Relaxed structures from a DFT study of Ga on Al's site next to interstitial O in Al2O3 (R-3c)

They can include metastable forms, forms that only their symmetry keeps from distorting, and reference structures, such as a clean host or a free molecule. Many lattices were held, and may come from another functional. Learned potentials proposed many of the starting structures, and made any amorphous part.

A supercell with the defect (75 Al, 1 Ga and 115 O atoms, charge -2), relaxed in r2SCAN:
191
Lattice="4.7596 10.9917 -4.3321 7.1393 -9.6178 -4.3321 -11.8989 -1.374 -4.3321" pbc="T T T"
Al -0.017 0.013 -11.077
Al -2.397 1.392 -10.68
Al -0.012 -2.736 -10.594
Al 2.375 1.376 -10.576
O -0.908 -4.134 -9.77
O 1.651 -2.866 -9.764
O -0.738 -1.254 -9.752
O 4.01 -1.276 -9.756
O -3.294 0.003 -9.753
O -0.736 1.265 -9.762
O -3.103 -5.373 -9.741
O -3.104 -2.868 -9.748
O 1.46 0 -9.748
O 6.165 -0.037 -9.747
O 4.02 1.259 -9.739
O -3.106 2.883 -9.745
O 1.65 2.866 -9.732
O -0.91 4.15 -9.723
O -3.111 5.4 -9.75
O 8.534 1.165 -9.526
Al -4.753 -5.468 -8.895
Al 0.01 -5.495 -8.915
Al 2.374 -1.38 -8.917
Al 7.136 -1.385 -8.899
Al -4.757 2.749 -8.919
Al -0.017 2.743 -8.906
Al 4.765 2.742 -8.897
Al -2.383 6.877 -8.905
Al -2.394 -1.374 -8.824
Al -2.374 -4.12 -8.432
Al 2.411 -4.137 -8.439
Al -4.758 0.01 -8.43
Al -0.007 -0.005 -8.435
Al 4.757 -0.012 -8.42
Al 9.466 -0.022 -8.442
Al -2.387 4.123 -8.424
Al 2.374 4.108 -8.414
Al -4.763 8.251 -8.425
Al -4.755 -8.193 -8.318
O -1.64 -8.344 -7.565
O 0.732 -6.763 -7.58
O -4.01 -6.724 -7.552
O -6.21 -5.475 -7.565
O -1.446 -5.501 -7.586
O 3.311 -5.503 -7.575
O 0.76 -4.266 -7.606
O -4.025 -4.223 -7.572
O 5.494 -4.225 -7.582
O -1.616 -2.679 -7.643
O 3.129 -2.652 -7.592
O 7.86 -2.658 -7.573
O -6.421 -2.629 -7.572
O -3.883 -1.388 -7.644
O 0.965 -1.398 -7.64
O 5.669 -1.388 -7.582
O 10.436 -1.373 -7.584
O -6.422 -0.106 -7.577
O -1.637 -0.083 -7.568
O 3.117 -0.12 -7.579
O -4.054 1.536 -7.631
O 0.733 1.477 -7.584
O 5.485 1.476 -7.583
O 10.261 1.492 -7.648
O 3.299 2.738 -7.575
O -6.234 2.764 -7.584
O -1.459 2.756 -7.585
O -4.042 4.037 -7.597
O 0.729 4.004 -7.571
O 5.489 4.005 -7.584
O -6.413 5.616 -7.595
O -1.655 5.608 -7.577
O 3.109 5.58 -7.576
O -3.844 6.873 -7.586
O 0.918 6.858 -7.576
O -6.413 8.142 -7.585
O -1.661 8.126 -7.58
O -4.032 9.729 -7.58
O -3.798 -9.593 -7.527
O -6.388 -8.304 -7.524
O 7.844 -0.163 -7.527
O 8.024 2.764 -7.515
Al 0.021 -2.797 -6.843
Al -7.132 -6.861 -6.727
Al -2.363 -6.858 -6.724
Al 2.39 -6.887 -6.741
Al 4.77 -2.755 -6.735
Al -4.736 -2.711 -6.749
Al 9.512 -2.735 -6.738
Al -7.144 1.382 -6.743
Al -2.421 1.405 -6.72
Al 2.382 1.359 -6.738
Al 7.148 1.37 -6.735
Al -4.768 5.5 -6.747
Al 0.001 5.491 -6.733
Al 4.761 5.488 -6.745
Al -2.399 9.606 -6.736
Al 0.022 -5.524 -6.256
Al 4.789 -5.498 -6.26
Al -7.147 -1.374 -6.255
Al 2.388 -1.409 -6.268
Al -0.01 2.741 -6.256
Al 4.76 2.741 -6.256
Al -9.5 2.776 -6.259
Al -4.758 2.752 -6.265
Al -2.382 6.861 -6.256
Al 2.377 6.889 -6.254
Al 7.139 6.873 -6.264
Al 2.338 -9.655 -6.236
Al -4.754 -5.473 -6.242
Al 7.143 -1.365 -6.242
Ga -2.292 -1.27 -5.945
O -0.446 -1.618 -5.592
O -3.353 0.253 -5.591
O 1.634 -8.136 -5.419
O -0.919 -6.881 -5.411
O 3.874 -6.906 -5.432
O -3.1 -5.607 -5.405
O 1.679 -5.637 -5.418
O 6.432 -5.556 -5.402
O -0.708 -4.063 -5.424
O -5.49 -4 -5.406
O 4.063 -4.024 -5.407
O -3.31 -2.782 -5.388
O 1.553 -2.82 -5.427
O -8.071 -2.743 -5.412
O 6.221 -2.731 -5.402
O -10.244 -1.475 -5.402
O -5.505 -1.488 -5.408
O 4.033 -1.49 -5.411
O -7.878 0.113 -5.413
O 1.666 0.098 -5.426
O 6.384 0.117 -5.422
O -10.361 1.431 -5.407
O -5.73 1.403 -5.416
O -0.92 1.385 -5.418
O 3.829 1.372 -5.415
O 1.643 2.626 -5.409
O 6.385 2.636 -5.403
O -7.867 2.653 -5.419
O -3.117 2.683 -5.44
O -5.485 4.235 -5.426
O -0.722 4.235 -5.416
O 4.027 4.228 -5.417
O -3.296 5.493 -5.414
O 1.461 5.489 -5.416
O 6.217 5.497 -5.425
O 4.033 6.749 -5.417
O -0.734 6.751 -5.415
O 1.639 8.32 -5.4
O 6.401 8.361 -5.423
O 3.834 9.598 -5.424
O 6.645 -7.996 -5.225
Al 4.863 -8.388 -4.906
Al 0.002 -0.07 -4.656
Al 2.418 -4.162 -4.574
Al -2.353 -4.146 -4.557
Al -9.523 0.027 -4.561
Al -4.809 0.031 -4.579
Al 4.754 0.005 -4.571
Al -2.371 4.091 -4.573
Al 2.379 4.118 -4.575
Al 4.745 8.247 -4.579
Al 2.422 -6.915 -4.081
Al 0.046 -2.784 -4.143
Al -4.764 -2.75 -4.079
Al 4.761 -2.739 -4.081
O -1.721 -0.526 -4.144
Al -7.151 1.384 -4.093
Al 2.35 1.37 -4.086
Al 0 5.489 -4.09
Al 4.757 5.502 -4.098
Al -2.311 1.258 -3.924
O 3.122 -5.386 -3.257
O 0.936 -4.139 -3.253
O -1.622 -2.914 -3.261
O 0.688 -1.253 -3.255
O -4.07 1.252 -3.258
O 3.107 2.857 -3.261
O 3.108 5.391 -3.253
O 3.112 -2.856 -3.238
O -4.064 -1.262 -3.238
O -6.249 -0.004 -3.247
O 3.28 0.001 -3.247
O 0.675 1.243 -3.239
O -1.615 2.898 -3.243
O 0.934 4.126 -3.247
Al -2.309 -1.276 -2.557
Al 2.349 -1.37 -2.411
O -1.768 0.538 -2.291
Al 0.038 2.776 -2.347
Al -0.013 0.074 -1.837
